Relaxed structures: Fm-3m TaC(100) on I4/mcm V5Si3(100)

9 cells of TaC(100) on 2 of V5Si3(100), with [01-1] along [010]; the film is strained by −0.7% and −1.2% in the plane and +0.4% along its normal. The learned potential PET-MAD placed the film on the substrate, for up to three pairs of terminations. DFT then relaxed up to 6 Å on each side of the interface, with the rest of the substrate held and the rest of the film rigid, and the same atoms of each slab alone.

The interface (54 C, 36 Si, 54 Ta and 60 V atoms), relaxed in r2SCAN+rVV10:
204
Lattice="0 9.3401 0 -9.3808 0 0 0 0 40.32" pbc="T T F"
Si -7.03 1.678 7.059
Si -2.34 1.678 7.059
Si -9.377 7.668 7.065
Si -4.687 7.668 7.065
V -9.375 2.461 7.784
V -4.685 2.461 7.784
V -7.03 6.878 7.787
V -2.339 6.878 7.787
Si -8.203 4.669 8.321
Si -5.858 4.669 8.323
Si -3.512 4.669 8.321
Si -1.167 4.669 8.323
V -8.2 0.002 8.493
V -5.862 0.002 8.495
V -3.51 0.002 8.493
V -1.172 0.002 8.495
V -7.031 2.645 9.279
V -2.341 2.645 9.279
V -9.376 6.693 9.277
V -4.686 6.693 9.277
Si -9.378 1.549 10.043
Si -4.687 1.549 10.043
Si -7.032 7.793 10.045
Si -2.342 7.793 10.045
V -9.379 3.999 10.521
V -4.688 3.999 10.521
V -7.034 5.343 10.521
V -2.344 5.343 10.521
V -7.034 0.714 11.068
V -2.343 0.714 11.068
V -9.378 8.63 11.067
V -4.688 8.63 11.067
Si -7.037 3.137 11.629
Si -2.347 3.137 11.629
Si -4.694 6.204 11.629
Si -0.003 6.204 11.629
V -4.69 2.099 12.455
V 0 2.099 12.455
V -7.036 7.241 12.455
V -2.345 7.241 12.455
Si -8.208 0 13.151
Si -5.863 0 13.151
Si -3.518 0 13.151
Si -1.173 0 13.151
V -8.208 4.67 13.151
V -5.863 4.67 13.151
V -3.518 4.67 13.151
V -1.173 4.67 13.151
V -7.036 2.099 13.846
V -2.345 2.099 13.846
V -4.69 7.241 13.846
V 0 7.241 13.846
Si -4.69 3.119 14.702
Si 0 3.119 14.702
Si -7.036 6.221 14.702
Si -2.345 6.221 14.702
V -0.001 0.701 15.246
V -4.689 0.7 15.251
V -7.013 8.653 15.256
V -2.359 8.652 15.252
V -7.023 3.975 15.705
V -2.363 3.971 15.697
V -4.697 5.366 15.727
V -0.004 5.367 15.687
Si -9.377 7.784 16.25
Si -7.051 1.571 16.292
Si -2.336 1.567 16.298
Si -4.685 7.799 16.332
V -4.698 2.609 17.121
V -0.009 2.552 17.077
V -7.024 6.761 17.086
V -2.369 6.751 17.081
V -5.84 0.071 17.848
Si -8.223 4.629 17.77
Si -1.18 4.632 17.77
Si -5.879 4.693 17.826
Si -3.526 4.68 17.821
V -8.191 9.303 17.818
V -1.163 9.315 17.815
V -3.522 0.068 17.874
V -0.015 6.702 18.459
V -7.013 2.611 18.597
V -2.364 2.62 18.602
V -4.691 6.712 18.648
Si -9.339 1.525 19.354
Si -6.938 7.764 19.388
Si -2.416 7.75 19.379
Si -4.642 1.788 19.538
V -7.232 5.296 19.839
V -2.228 5.29 19.834
V -0.029 3.982 19.894
V -4.717 4.358 20
V -2.199 0.81 20.166
V -7.012 0.86 20.198
V -9.352 8.003 20.196
V -4.692 8.693 20.21
C -4.897 1.106 21.41
C -7.935 4.383 21.633
C -1.59 4.384 21.652
Ta -3.151 2.904 22.044
C -4.761 4.404 21.998
C -7.871 1.27 22.101
C -1.692 1.275 22.114
Ta -6.381 2.888 22.055
C -7.96 7.526 22.067
C -4.769 7.548 22.087
C -1.589 7.542 22.077
Ta -0.082 2.747 22.23
Ta -6.282 6.007 22.184
Ta -3.245 6.028 22.183
Ta -0.085 5.962 22.165
Ta -6.403 8.955 22.361
Ta -3.16 8.991 22.364
Ta -0.086 9.155 22.365
Ta -4.771 4.354 24.24
C -0.08 2.819 24.344
C -6.318 2.851 24.274
C -3.224 2.854 24.273
Ta -1.63 4.389 24.346
C -6.323 5.933 24.346
C -3.218 5.934 24.343
C -0.084 5.939 24.327
Ta -7.833 1.319 24.386
Ta -4.774 1.282 24.449
Ta -1.709 1.318 24.387
Ta -7.909 4.39 24.352
Ta -7.922 7.448 24.411
Ta -4.774 7.545 24.39
Ta -1.625 7.459 24.409
C -0.081 9.076 24.447
C -6.361 9.055 24.453
C -3.189 9.056 24.454
Ta -0.085 2.853 26.535
C -7.905 1.278 26.608
C -4.774 1.28 26.588
C -1.64 1.278 26.608
Ta -6.333 2.837 26.558
Ta -3.213 2.834 26.564
C -7.894 4.386 26.569
C -4.771 4.393 26.564
C -1.654 4.388 26.566
Ta -6.344 5.935 26.566
Ta -3.203 5.937 26.562
Ta -0.083 5.94 26.561
C -7.9 7.5 26.615
C -4.772 7.486 26.609
C -1.647 7.499 26.616
Ta -6.331 9.054 26.583
Ta -3.209 9.055 26.585
Ta -0.082 9.055 26.592
Ta -7.899 1.276 28.814
Ta -4.772 1.276 28.814
Ta -1.645 1.276 28.814
C -6.335 2.832 28.814
C -3.208 2.832 28.814
C -0.081 2.832 28.814
Ta -7.899 4.389 28.814
Ta -4.772 4.389 28.814
Ta -1.645 4.389 28.814
C -6.335 5.946 28.814
C -3.208 5.946 28.814
C -0.081 5.946 28.814
Ta -7.899 7.502 28.814
Ta -4.772 7.502 28.814
Ta -1.645 7.502 28.814
C -6.335 9.059 28.814
C -3.208 9.059 28.814
C -0.081 9.059 28.814
Ta -6.335 2.833 30.99
Ta -3.208 2.833 30.99
Ta -0.081 2.833 30.99
Ta -6.335 5.947 30.99
Ta -3.208 5.947 30.99
Ta -0.081 5.947 30.99
Ta -6.335 9.06 30.99
Ta -3.208 9.06 30.99
Ta -0.081 9.06 30.99
C -7.898 1.277 31.068
C -4.771 1.277 31.068
C -1.644 1.277 31.068
C -7.898 4.391 31.068
C -4.771 4.391 31.068
C -1.644 4.391 31.068
C -7.898 7.504 31.068
C -4.771 7.504 31.068
C -1.644 7.504 31.068
Ta -7.894 1.281 33.132
Ta -4.767 1.281 33.132
Ta -1.64 1.281 33.132
Ta -7.894 4.394 33.132
Ta -4.767 4.394 33.132
Ta -1.64 4.394 33.132
Ta -7.894 7.508 33.132
Ta -4.767 7.508 33.132
Ta -1.64 7.508 33.132
C -6.331 2.837 33.364
C -3.204 2.837 33.364
C -0.077 2.837 33.364
C -6.331 5.95 33.364
C -3.204 5.95 33.364
C -0.077 5.95 33.364
C -6.331 9.063 33.364
C -3.204 9.063 33.364
C -0.077 9.063 33.364

The strained slab of Fm-3m TaC(100) alone (54 C and 54 Ta atoms), relaxed in r2SCAN+rVV10:
108
Lattice="0 9.3401 0 -9.3808 0 0 0 0 25.6" pbc="T T F"
C -7.91 1.335 7.149
C -4.783 1.335 7.149
C -1.656 1.335 7.149
C -7.91 4.449 7.149
C -4.783 4.449 7.148
C -1.656 4.449 7.149
C -7.91 7.562 7.149
C -4.783 7.562 7.149
C -1.656 7.562 7.149
Ta -6.347 2.892 7.366
Ta -3.22 2.892 7.366
Ta -0.093 2.892 7.366
Ta -6.347 6.005 7.366
Ta -3.22 6.005 7.366
Ta -0.093 6.005 7.366
Ta -6.347 9.118 7.366
Ta -3.22 9.118 7.366
Ta -0.093 9.119 7.366
C -6.346 2.892 9.429
C -3.219 2.892 9.429
C -0.092 2.892 9.429
C -6.346 6.005 9.429
C -3.219 6.005 9.429
C -0.092 6.005 9.429
C -6.346 9.118 9.429
C -3.219 9.118 9.429
C -0.092 9.119 9.43
Ta -7.909 1.336 9.528
Ta -4.782 1.335 9.528
Ta -1.656 1.335 9.528
Ta -7.909 4.449 9.528
Ta -4.782 4.448 9.527
Ta -1.655 4.449 9.528
Ta -7.91 7.561 9.528
Ta -4.782 7.562 9.528
Ta -1.655 7.562 9.528
Ta -6.345 2.89 11.648
Ta -3.22 2.889 11.648
Ta -0.092 2.89 11.647
Ta -6.346 6.003 11.647
Ta -3.219 6.003 11.648
Ta -0.092 6.002 11.648
Ta -6.346 9.116 11.648
Ta -3.219 9.117 11.647
Ta -0.092 9.116 11.648
C -7.909 1.333 11.721
C -4.782 1.333 11.722
C -1.655 1.333 11.721
C -7.909 4.446 11.721
C -4.782 4.447 11.721
C -1.656 4.446 11.721
C -7.909 7.559 11.721
C -4.782 7.56 11.721
C -1.655 7.56 11.721
Ta -7.91 1.334 13.914
Ta -4.784 1.334 13.914
Ta -1.657 1.334 13.914
C -6.347 2.891 13.914
C -3.22 2.891 13.914
C -0.093 2.891 13.914
Ta -7.91 4.448 13.914
Ta -4.784 4.448 13.914
Ta -1.657 4.448 13.914
C -6.347 6.004 13.914
C -3.22 6.004 13.914
C -0.093 6.004 13.914
Ta -7.91 7.561 13.914
Ta -4.784 7.561 13.914
Ta -1.657 7.561 13.914
C -6.347 9.118 13.914
C -3.22 9.118 13.914
C -0.093 9.118 13.914
Ta -6.347 2.892 16.091
Ta -3.22 2.892 16.091
Ta -0.093 2.892 16.091
Ta -6.347 6.005 16.091
Ta -3.22 6.005 16.091
Ta -0.093 6.005 16.091
Ta -6.347 9.119 16.091
Ta -3.22 9.119 16.091
Ta -0.093 9.119 16.091
C -7.91 1.336 16.169
C -4.783 1.336 16.169
C -1.656 1.336 16.169
C -7.91 4.449 16.169
C -4.783 4.449 16.169
C -1.656 4.449 16.169
C -7.91 7.563 16.169
C -4.783 7.563 16.169
C -1.656 7.563 16.169
Ta -7.906 1.34 18.233
Ta -4.779 1.34 18.233
Ta -1.652 1.34 18.233
Ta -7.906 4.453 18.233
Ta -4.779 4.453 18.233
Ta -1.652 4.453 18.233
Ta -7.906 7.566 18.233
Ta -4.779 7.566 18.233
Ta -1.652 7.566 18.233
C -6.343 2.895 18.465
C -3.216 2.895 18.465
C -0.089 2.895 18.465
C -6.343 6.009 18.465
C -3.216 6.009 18.465
C -0.089 6.009 18.465
C -6.343 9.122 18.465
C -3.216 9.122 18.465
C -0.089 9.122 18.465

The interface (54 C, 36 Si, 54 Ta and 60 V atoms), relaxed in r2SCAN+rVV10:
204
Lattice="0 9.3401 0 -9.3808 0 0 0 0 40.32" pbc="T T F"
V -9.378 3.94 6.644
V -4.687 3.94 6.644
V -7.031 5.403 6.638
V -2.341 5.403 6.638
Si -7.031 2.988 7.301
Si -2.34 2.988 7.301
Si -9.377 6.354 7.297
Si -4.687 6.354 7.297
V -9.376 2.198 8.212
V -4.685 2.198 8.212
V -7.033 7.14 8.212
V -2.342 7.14 8.212
Si -8.205 0.001 8.706
Si -3.515 0.001 8.706
Si -5.859 9.338 8.703
Si -1.169 9.338 8.703
V -8.206 4.673 8.89
V -5.859 4.67 8.892
V -3.516 4.673 8.89
V -1.168 4.67 8.892
V -7.03 2.067 9.614
V -2.339 2.067 9.614
V -9.374 7.272 9.614
V -4.684 7.272 9.614
Si -9.377 3.128 10.455
Si -4.686 3.128 10.455
Si -7.031 6.215 10.455
Si -2.341 6.215 10.455
V -9.38 0.673 10.905
V -4.689 0.673 10.905
V -7.034 8.67 10.905
V -2.343 8.67 10.905
V -7.033 3.961 11.467
V -2.342 3.961 11.467
V -9.378 5.383 11.47
V -4.688 5.383 11.47
Si -7.039 1.536 12.001
Si -2.349 1.536 12.001
Si -4.692 7.804 12.001
Si -0.002 7.804 12.001
V -4.69 2.571 12.846
V 0 2.571 12.846
V -7.036 6.769 12.846
V -2.345 6.769 12.846
V -8.208 0 13.541
V -5.863 0 13.541
V -3.518 0 13.541
V -1.173 0 13.541
Si -8.208 4.67 13.541
Si -5.863 4.67 13.541
Si -3.518 4.67 13.541
Si -1.173 4.67 13.541
V -7.036 2.571 14.237
V -2.345 2.571 14.237
V -4.69 6.769 14.237
V 0 6.769 14.237
Si -4.691 1.54 15.111
Si 0 1.54 15.087
Si -7.036 7.8 15.097
Si -2.345 7.8 15.097
V -4.69 3.979 15.627
V 0 3.976 15.621
V -7.033 5.365 15.622
V -2.347 5.365 15.622
V -7.037 0.657 16.207
V -2.344 0.657 16.207
V -4.69 8.674 16.211
V 0.001 8.677 16.193
Si -7.031 3.111 16.635
Si -2.348 3.111 16.635
Si -4.69 6.228 16.647
Si 0.001 6.231 16.633
V -4.689 2.034 17.533
V 0.001 2.018 17.468
V -7.029 7.298 17.492
V -2.35 7.298 17.492
V -8.204 4.683 18.172
V -5.859 4.665 18.171
V -3.52 4.665 18.171
V -1.175 4.682 18.172
Si -8.21 9.319 18.443
Si -1.169 9.318 18.442
Si -5.865 9.33 18.453
Si -3.514 9.33 18.453
V -7.053 2.148 18.853
V -2.326 2.148 18.853
V -9.38 7.15 18.878
V -4.69 7.172 18.891
Si -9.379 2.997 19.673
Si -6.994 6.339 19.745
Si -2.385 6.339 19.745
Si -4.689 3.052 19.776
V -7.238 3.954 20.497
V -2.139 3.954 20.498
V -9.379 5.336 20.579
V -4.688 5.297 20.595
C -7.772 2.086 22.343
C -1.602 2.085 22.343
C -7.867 5.144 22.298
C -1.507 5.144 22.299
C -7.81 8.343 22.472
C -4.687 8.314 22.462
C -1.564 8.343 22.472
C -4.687 2.034 22.584
Ta -9.378 3.52 22.608
C -4.687 5.213 22.571
Ta -6.281 6.8 22.561
Ta -3.093 6.8 22.561
Ta -9.377 6.904 22.629
Ta -9.377 0.538 22.667
Ta -6.248 0.513 22.655
Ta -3.126 0.513 22.655
Ta -6.17 3.554 22.721
Ta -3.204 3.554 22.721
C -9.377 0.508 24.739
C -6.263 0.522 24.74
C -3.111 0.52 24.74
Ta -7.846 5.173 24.735
Ta -1.528 5.171 24.734
C -6.264 6.735 24.733
C -3.109 6.736 24.733
Ta -7.83 2.114 24.813
Ta -1.545 2.114 24.813
C -9.377 3.63 24.766
C -6.239 3.643 24.822
C -3.136 3.644 24.822
Ta -4.687 5.237 24.765
C -9.378 6.762 24.752
Ta -7.781 8.285 24.81
Ta -4.688 8.281 24.811
Ta -1.591 8.287 24.81
Ta -4.685 2.035 24.87
Ta -9.379 0.523 26.94
Ta -6.234 0.508 26.963
Ta -3.139 0.511 26.963
C -7.816 2.064 27.015
C -4.688 2.083 27.048
C -1.557 2.064 27.016
Ta -9.377 3.642 26.968
Ta -6.267 3.625 26.984
Ta -3.106 3.625 26.984
C -7.806 5.192 26.996
C -4.686 5.185 27.018
C -1.568 5.193 26.996
Ta -9.376 6.733 26.958
Ta -6.254 6.764 26.976
Ta -3.121 6.763 26.975
C -7.822 8.304 27.02
C -4.686 8.297 27.026
C -1.552 8.303 27.02
C -9.377 0.519 29.226
C -6.25 0.519 29.226
C -3.123 0.519 29.226
Ta -7.814 2.076 29.226
Ta -4.687 2.076 29.226
Ta -1.56 2.076 29.226
C -9.377 3.632 29.226
C -6.25 3.632 29.226
C -3.123 3.632 29.226
Ta -7.814 5.189 29.226
Ta -4.687 5.189 29.226
Ta -1.56 5.189 29.226
C -9.377 6.746 29.226
C -6.25 6.746 29.226
C -3.123 6.746 29.226
Ta -7.814 8.303 29.226
Ta -4.687 8.303 29.226
Ta -1.56 8.303 29.226
Ta -9.377 0.52 31.402
Ta -6.25 0.52 31.402
Ta -3.123 0.52 31.402
Ta -9.377 3.633 31.402
Ta -6.25 3.633 31.402
Ta -3.123 3.633 31.402
Ta -9.377 6.747 31.402
Ta -6.25 6.747 31.402
Ta -3.123 6.747 31.402
C -7.813 2.077 31.481
C -4.686 2.077 31.481
C -1.559 2.077 31.481
C -7.813 5.191 31.481
C -4.686 5.191 31.481
C -1.559 5.191 31.481
C -7.813 8.304 31.481
C -4.686 8.304 31.481
C -1.559 8.304 31.481
Ta -7.809 2.081 33.544
Ta -4.682 2.081 33.544
Ta -1.555 2.081 33.544
Ta -7.809 5.194 33.544
Ta -4.682 5.194 33.544
Ta -1.555 5.194 33.544
Ta -7.809 8.308 33.544
Ta -4.682 8.308 33.544
Ta -1.555 8.308 33.544
C -9.373 0.523 33.776
C -6.246 0.523 33.776
C -3.119 0.523 33.776
C -9.373 3.637 33.776
C -6.246 3.637 33.776
C -3.119 3.637 33.776
C -9.373 6.75 33.776
C -6.246 6.75 33.776
C -3.119 6.75 33.776

The interface (54 C, 36 Si, 54 Ta and 60 V atoms), relaxed in r2SCAN+rVV10:
204
Lattice="0 9.3401 0 -9.3808 0 0 0 0 40.32" pbc="T T F"
V -4.69 3.892 7.146
V 0.001 3.892 7.146
V -7.035 5.445 7.143
V -2.345 5.445 7.143
V -7.034 0.636 7.545
V -2.344 0.636 7.545
V -4.69 8.696 7.547
V 0.001 8.696 7.547
Si -7.033 3.059 7.825
Si -2.342 3.059 7.825
Si -4.691 6.279 7.826
Si -0.001 6.279 7.826
V -9.38 2.046 8.662
V -4.689 2.046 8.662
V -7.036 7.297 8.662
V -2.346 7.297 8.662
V -8.207 4.67 9.386
V -5.862 4.669 9.39
V -3.517 4.67 9.386
V -1.172 4.669 9.39
Si -8.206 0.002 9.537
Si -5.861 0 9.538
Si -3.516 0.002 9.537
Si -1.171 0 9.538
V -7.032 2.131 10.172
V -2.341 2.131 10.172
V -4.69 7.21 10.171
V 0.001 7.21 10.171
Si -9.378 3.126 10.961
Si -4.688 3.126 10.961
Si -7.036 6.217 10.96
Si -2.346 6.217 10.96
V -9.378 0.717 11.59
V -4.688 0.717 11.59
V -7.034 8.625 11.59
V -2.344 8.625 11.59
V -7.034 3.965 12.017
V -2.344 3.965 12.017
V -4.69 5.38 12.019
V 0.001 5.38 12.019
Si -7.036 1.551 12.559
Si -2.345 1.551 12.559
Si -4.69 7.789 12.559
Si 0 7.789 12.559
V -4.69 2.571 13.415
V 0 2.571 13.415
V -7.036 6.769 13.415
V -2.345 6.769 13.415
V -8.208 0 14.11
V -5.863 0 14.11
V -3.518 0 14.11
V -1.173 0 14.11
Si -8.208 4.67 14.11
Si -5.863 4.67 14.11
Si -3.518 4.67 14.11
Si -1.173 4.67 14.11
V -7.036 2.571 14.805
V -2.345 2.571 14.805
V -4.69 6.769 14.805
V 0 6.769 14.805
Si -4.689 1.537 15.65
Si -0.014 1.54 15.642
Si -7.037 7.803 15.65
Si -2.331 7.8 15.642
V -9.364 3.957 16.215
V -4.72 3.968 16.21
V -7.007 5.371 16.21
V -2.364 5.382 16.216
V -2.368 0.662 16.736
V -9.359 8.677 16.736
V -7.031 0.657 16.79
V -4.695 8.683 16.79
Si -2.388 3.094 17.166
Si -9.339 6.245 17.165
Si -7.021 3.104 17.285
Si -4.706 6.236 17.286
V -9.355 1.986 18.016
V -4.707 2.014 18.022
V -7.021 7.327 18.022
V -2.373 7.354 18.016
V -1.173 4.671 18.572
V -3.507 4.64 18.741
V -8.221 4.7 18.74
V -5.864 4.67 18.832
Si -1.173 0 18.908
Si -3.508 0.029 19.021
Si -8.22 9.311 19.019
Si -5.864 0 19.078
V -2.309 2.217 19.391
V -0.038 7.124 19.386
V -7.068 2.23 19.685
V -4.661 7.11 19.687
Si -0.073 3.082 20.087
Si -2.274 6.259 20.087
Si -4.577 2.941 20.202
Si -7.154 6.398 20.202
C -1.192 3.058 21.674
C -1.165 6.28 21.68
Ta -5.868 4.668 21.767
C -7.428 3.086 21.923
C -4.308 6.253 21.925
C -4.305 0.009 22.04
C -1.178 -0.001 22.015
C -7.432 9.33 22.04
C -4.333 3.106 22.086
Ta -2.756 4.589 22.078
Ta -8.98 4.75 22.08
C -7.403 6.233 22.085
Ta -8.967 1.484 22.183
Ta -5.878 1.488 22.188
Ta -2.756 1.456 22.158
Ta -8.981 7.883 22.159
Ta -5.859 7.851 22.188
Ta -2.77 7.855 22.183
Ta -1.174 3.142 24.242
Ta -7.428 3.163 24.239
C -8.989 4.674 24.231
C -5.867 4.669 24.209
C -2.749 4.665 24.231
Ta -4.31 6.178 24.239
Ta -1.181 6.197 24.242
Ta -1.18 0 24.35
C -8.989 1.57 24.265
C -5.878 1.568 24.292
C -2.73 1.563 24.264
Ta -4.311 3.138 24.293
Ta -7.426 6.198 24.292
C -9.006 7.778 24.264
C -5.86 7.771 24.293
C -2.747 7.767 24.266
Ta -7.44 0.003 24.361
Ta -4.295 9.337 24.362
Ta -8.991 4.67 26.441
Ta -2.744 4.668 26.442
C -7.433 0 26.547
C -1.177 0 26.544
Ta -8.991 1.547 26.466
Ta -5.865 1.55 26.485
Ta -2.747 1.551 26.478
C -7.431 3.115 26.498
C -4.309 3.119 26.514
C -1.176 3.115 26.48
Ta -5.871 4.67 26.538
C -7.428 6.221 26.514
C -4.305 6.223 26.498
C -1.181 6.224 26.48
Ta -8.991 7.786 26.478
Ta -5.87 7.79 26.485
Ta -2.746 7.794 26.465
C -4.305 9.338 26.547
Ta -7.432 0 28.727
Ta -4.305 0 28.727
Ta -1.178 0 28.727
C -8.995 1.556 28.727
C -5.869 1.556 28.727
C -2.742 1.556 28.727
Ta -7.432 3.113 28.727
Ta -4.305 3.113 28.727
Ta -1.178 3.113 28.727
C -8.995 4.67 28.727
C -5.869 4.67 28.727
C -2.742 4.67 28.727
Ta -7.432 6.226 28.727
Ta -4.305 6.226 28.727
Ta -1.178 6.226 28.727
C -8.995 7.783 28.727
C -5.869 7.783 28.727
C -2.742 7.783 28.727
Ta -8.995 1.557 30.903
Ta -5.868 1.557 30.903
Ta -2.741 1.557 30.903
Ta -8.995 4.67 30.903
Ta -5.868 4.67 30.903
Ta -2.741 4.67 30.903
Ta -8.995 7.784 30.903
Ta -5.868 7.784 30.903
Ta -2.741 7.784 30.903
C -7.431 0.001 30.981
C -4.304 0.001 30.981
C -1.177 0.001 30.981
C -7.431 3.114 30.981
C -4.304 3.114 30.981
C -1.177 3.114 30.981
C -7.431 6.228 30.981
C -4.304 6.228 30.981
C -1.177 6.228 30.981
Ta -7.427 0.005 33.045
Ta -4.3 0.005 33.045
Ta -1.173 0.005 33.045
Ta -7.427 3.118 33.045
Ta -4.3 3.118 33.045
Ta -1.173 3.118 33.045
Ta -7.427 6.232 33.045
Ta -4.3 6.232 33.045
Ta -1.173 6.232 33.045
C -8.991 1.561 33.277
C -5.864 1.561 33.277
C -2.737 1.561 33.277
C -8.991 4.674 33.277
C -5.864 4.674 33.277
C -2.737 4.674 33.277
C -8.991 7.787 33.277
C -5.864 7.787 33.277
C -2.737 7.787 33.277
